Relaxed structures: P21/c La2Si2O7(011) on F-43m AlP(110)

1 cell of La2Si2O7(011) on 4 of AlP(110), with [100] along [001]; the film is strained by +0.8% and −2.1% in the plane and +0.7% along its normal. The learned potential PET-MAD placed the film on the substrate, for up to three pairs of terminations. DFT then relaxed up to 6 Å on each side of the interface, with the rest of the substrate held and the rest of the film rigid, and the same atoms of each slab alone.

The interface (40 Al, 24 La, 84 O, 40 P and 24 Si atoms), relaxed in r2SCAN+rVV10:
212
Lattice="0 5.4636 0 -15.4534 0 0 0 0 53.76" pbc="T T F"
P -11.595 1.223 6.586
P -7.732 1.223 6.586
P -3.868 1.223 6.586
P -0.005 1.223 6.586
Al -13.526 2.326 7.194
Al -9.663 2.326 7.194
Al -5.799 2.326 7.194
Al -1.936 2.326 7.194
Al -11.591 0.003 8.608
Al -7.728 0.003 8.608
Al -3.864 0.003 8.608
Al -0.001 0.003 8.608
P -13.524 4.099 8.703
P -9.66 4.099 8.703
P -5.797 4.099 8.703
P -1.934 4.099 8.703
P -11.59 1.342 10.602
P -7.727 1.342 10.602
P -3.863 1.342 10.602
P 0 1.342 10.602
Al -13.52 2.717 10.64
Al -9.657 2.717 10.64
Al -5.794 2.717 10.64
Al -1.93 2.717 10.64
Al -11.59 0 12.548
Al -7.727 0 12.548
Al -3.863 0 12.548
Al 0 0 12.548
P -13.522 4.098 12.548
P -9.658 4.098 12.548
P -5.795 4.098 12.548
P -1.932 4.098 12.548
P -11.59 1.366 14.48
P -7.727 1.366 14.48
P -3.863 1.366 14.48
P 0 1.366 14.48
Al -13.522 2.732 14.48
Al -9.658 2.732 14.48
Al -5.795 2.732 14.48
Al -1.932 2.732 14.48
Al -11.59 0 16.412
Al -7.727 0 16.412
Al -3.863 0 16.412
Al 0 0 16.412
P -13.522 4.098 16.412
P -9.658 4.098 16.412
P -5.795 4.098 16.412
P -1.932 4.098 16.412
P -11.59 1.366 18.343
P -7.727 1.366 18.343
P -3.863 1.366 18.343
P 0 1.366 18.343
Al -13.522 2.732 18.343
Al -9.658 2.732 18.343
Al -5.795 2.732 18.343
Al -1.932 2.732 18.343
P -13.505 4.121 20.231
P -5.808 4.104 20.241
Al -3.856 5.444 20.236
Al -15.445 0.017 20.288
Al -11.574 0.032 20.346
Al -7.739 0.016 20.328
P -9.656 4.099 20.274
P -1.919 4.105 20.267
P -3.835 1.393 22.145
Al -5.812 2.704 22.134
Al -13.467 2.75 22.135
P -15.442 1.418 22.221
Al -9.67 2.776 22.234
Al -1.904 2.771 22.214
P -11.56 1.367 22.369
P -7.743 1.357 22.353
Al -3.845 5.119 23.665
P -13.501 4.257 23.892
Al -0.07 5.394 24.048
P -5.717 3.948 24.057
P -9.649 4.015 24.186
P -1.936 3.996 24.237
Al -7.633 5.237 24.177
Al -11.493 5.369 24.339
O -15.398 0.728 25.681
O -7.415 0.079 26.008
La -13.434 2.356 25.977
La -7.676 2.617 25.965
O -11.753 0.534 26.053
O -5.731 2.557 26.823
O -15.175 3.668 26.795
La -1.853 2.427 27.066
Si -15.238 5.25 27.07
O -9.137 1.306 27.35
O -12.121 3.669 27.347
O -8.95 4.001 27.415
Si -12.188 5.274 27.505
Si -8.256 5.439 27.46
O -13.777 0.318 27.616
O -3.583 3.854 27.846
O -0.996 0.246 27.987
O -3.708 1.309 28.034
Si -4.66 2.637 27.989
O -11.487 0.378 28.829
La -10.336 2.684 28.806
O -7.532 0.052 28.96
O -1.518 2.78 29.277
O -5.524 2.789 29.358
La -2.675 5.321 29.682
O -14.51 2.913 30.233
O -9.438 4.201 30.414
Si -8.355 5.416 30.384
Si -0.649 2.782 30.62
O -11.866 3.121 30.568
O -9.247 1.307 30.667
Si -4.982 2.699 30.857
O -3.959 1.458 31.188
Si -13.286 2.907 31.281
O -4.189 4.075 31.267
La -11.39 0.051 31.388
O -1.149 4.12 31.417
O -0.945 1.476 31.557
O -7.522 5.078 31.729
O -6.235 2.416 31.809
O -13.225 1.559 32.164
O -13.346 4.136 32.358
La -8.456 2.83 32.539
La -5.55 0.138 32.718
La -2.649 2.779 32.973
La -15.195 0.08 33.151
O -10.303 4.234 33.333
O -10.423 1.348 33.52
O -1.963 0.486 33.879
O -0.675 3.289 33.96
O -7.257 1.434 34.132
La -12.259 2.854 34.305
O -4.01 4.298 34.426
Si -10.381 5.462 34.432
O -4.236 1.421 34.511
O -6.99 4.307 34.457
Si -3.204 0.188 34.857
O -14.394 1.575 34.968
Si -7.561 0.201 35.148
O -11.746 5.169 35.223
Si -15.251 2.93 35.256
O -14.221 4.178 35.369
O -9.143 0.022 35.471
La -5.663 2.816 35.946
O -2.76 0.187 36.416
O -6.772 0.601 36.493
O -12.134 2.332 36.529
O -0.69 2.752 36.605
La -13.245 0.125 37.072
O -9.766 2.924 37.552
O -4.685 4.224 37.651
Si -3.653 0.008 37.764
O -7.162 3.236 37.79
Si -11.348 2.737 37.874
O -4.509 1.362 38.054
Si -0.248 2.751 38.165
O -14.667 1.52 38.511
Si -8.524 2.94 38.587
O -14.897 4.104 38.598
O -11.922 4.094 38.562
La -6.644 0.08 38.719
O -11.652 1.505 38.889
O -1.49 2.445 39.14
O -2.776 5.107 39.06
O -8.479 1.588 39.496
O -8.6 4.165 39.69
La -3.71 2.859 39.87
La -0.804 0.167 40.049
La -13.357 2.807 40.304
La -10.449 0.109 40.483
O -5.557 4.263 40.664
O -5.678 1.377 40.851
O -12.671 0.515 41.21
O -11.383 3.318 41.291
O -2.511 1.463 41.464
La -7.513 2.883 41.636
Si -5.635 0.027 41.763
O -14.943 1.45 41.842
O -14.718 4.327 41.757
O -2.244 4.336 41.788
Si -13.91 0.218 42.185
O -9.67 1.626 42.351
Si -2.83 0.224 42.466
O -7.042 5.274 42.48
Si -10.531 2.995 42.619
O -9.471 4.227 42.618
O -4.413 0.034 42.795
La -0.816 2.822 43.364
O -13.426 0.275 43.719
O -2.124 0.611 43.857
O -7.407 2.496 43.958
O -11.381 2.945 44.008
La -8.566 0.252 44.283
O -4.953 2.896 44.81
O -15.329 4.34 44.944
Si -14.335 0.154 45.071
Si -6.54 2.973 45.219
O -2.352 3.264 45.159
O -15.365 1.392 45.26
Si -10.776 2.985 45.552
O -9.837 1.656 45.667
O -6.838 4.526 45.65
O -10.065 4.426 45.756
La -1.751 0.007 45.947
Si -3.733 2.909 45.894
O -13.332 0.025 46.32
O -6.75 1.978 46.488
O -3.696 1.452 46.63
O -11.807 2.721 46.767
La -11.396 0.442 47.036
O -3.952 4.119 46.971
La -5.592 0.218 47.166

The strained slab of P21/c La2Si2O7(011) alone (24 La, 84 O and 24 Si atoms), relaxed in r2SCAN+rVV10:
132
Lattice="0 5.4636 0 -15.4534 0 0 0 0 34.56" pbc="T T F"
La -13.317 2.694 6.653
La -7.487 2.521 6.808
O -14.97 4.266 6.784
O -7.085 0.205 7.013
O -15.243 1.461 7.078
O -12.11 0.921 7.245
O -5.519 2.948 7.447
Si -15.179 0.022 7.853
La -1.681 2.922 7.856
O -8.853 3.996 8.039
O -9.041 1.294 8.136
O -12.062 3.86 8.145
Si -8.111 5.424 8.241
O -3.518 1.558 8.524
Si -12.347 5.426 8.541
O -1.091 5.132 8.613
Si -4.546 2.798 8.723
O -13.943 0.082 8.915
O -3.552 4.069 8.878
La -10.321 2.697 9.536
O -11.5 0.448 9.816
O -7.493 5.449 9.779
O -1.276 2.292 9.929
O -5.463 2.658 10.071
La -2.607 0.122 10.451
O -14.462 2.927 11.002
O -9.42 4.189 11.172
Si -8.35 5.413 11.168
Si -0.594 2.717 11.323
O -11.828 3.133 11.336
O -9.214 1.32 11.426
Si -4.974 2.726 11.611
O -3.933 1.5 11.976
O -4.172 4.085 12.038
O -1.22 4.069 11.969
Si -13.243 2.917 12.051
La -11.373 0.06 12.159
O -0.927 1.485 12.329
O -7.505 5.088 12.5
O -6.218 2.425 12.58
O -13.208 1.568 12.936
O -13.329 4.146 13.13
La -8.439 2.84 13.31
La -5.533 0.147 13.489
La -2.632 2.788 13.744
La -15.178 0.089 13.923
O -10.286 4.243 14.104
O -10.406 1.358 14.291
O -1.946 0.495 14.65
O -0.658 3.299 14.731
O -7.239 1.444 14.903
La -12.242 2.864 15.076
Si -10.364 0.008 15.203
O -6.972 4.317 15.228
O -3.993 4.308 15.197
O -4.219 1.431 15.282
Si -3.187 0.198 15.628
O -14.377 1.585 15.739
Si -7.543 0.211 15.919
Si -15.234 2.939 16.027
O -11.729 5.178 15.995
O -14.204 4.188 16.141
O -9.126 0.032 16.242
La -5.646 2.825 16.717
O -2.743 0.197 17.187
O -6.755 0.611 17.264
O -12.117 2.342 17.3
O -0.673 2.762 17.377
La -13.228 0.135 17.844
O -9.749 2.933 18.323
O -4.668 4.233 18.422
Si -3.636 0.017 18.535
Si -11.331 2.747 18.645
O -7.145 3.245 18.561
O -4.492 1.371 18.825
Si -0.231 2.76 18.936
O -14.65 1.53 19.282
O -11.905 4.104 19.333
Si -8.507 2.949 19.358
O -14.88 4.114 19.369
La -6.627 0.089 19.491
O -11.635 1.514 19.66
O -2.759 5.117 19.831
O -1.472 2.454 19.912
O -8.462 1.597 20.267
O -8.583 4.175 20.461
La -3.693 2.869 20.641
La -0.787 0.176 20.82
La -13.34 2.817 21.076
La -10.432 0.118 21.254
O -5.54 4.272 21.435
O -5.66 1.387 21.622
O -12.654 0.525 21.981
O -11.366 3.328 22.062
O -2.494 1.472 22.235
La -7.496 2.893 22.408
Si -5.618 0.037 22.534
O -14.701 4.337 22.529
O -14.926 1.46 22.613
O -2.227 4.346 22.559
Si -13.893 0.227 22.956
O -9.653 1.635 23.122
Si -2.813 0.234 23.237
O -7.025 5.284 23.251
Si -10.514 3.004 23.39
O -9.454 4.236 23.389
O -4.396 0.043 23.566
La -0.799 2.831 24.135
O -13.409 0.284 24.49
O -2.107 0.621 24.628
O -7.39 2.505 24.729
O -11.364 2.954 24.779
La -8.549 0.261 25.054
O -4.936 2.905 25.581
O -15.312 4.35 25.715
Si -14.318 0.164 25.842
O -2.335 3.273 25.93
O -15.347 1.402 26.031
Si -6.523 2.982 25.99
Si -10.759 2.994 26.323
O -9.82 1.665 26.439
O -6.821 4.535 26.422
O -10.048 4.436 26.527
La -1.734 0.016 26.718
Si -3.716 2.918 26.665
O -13.315 0.034 27.092
O -6.733 1.988 27.259
O -3.679 1.462 27.401
O -11.79 2.731 27.538
O -3.935 4.128 27.742
La -11.379 0.451 27.808
La -5.574 0.228 27.938
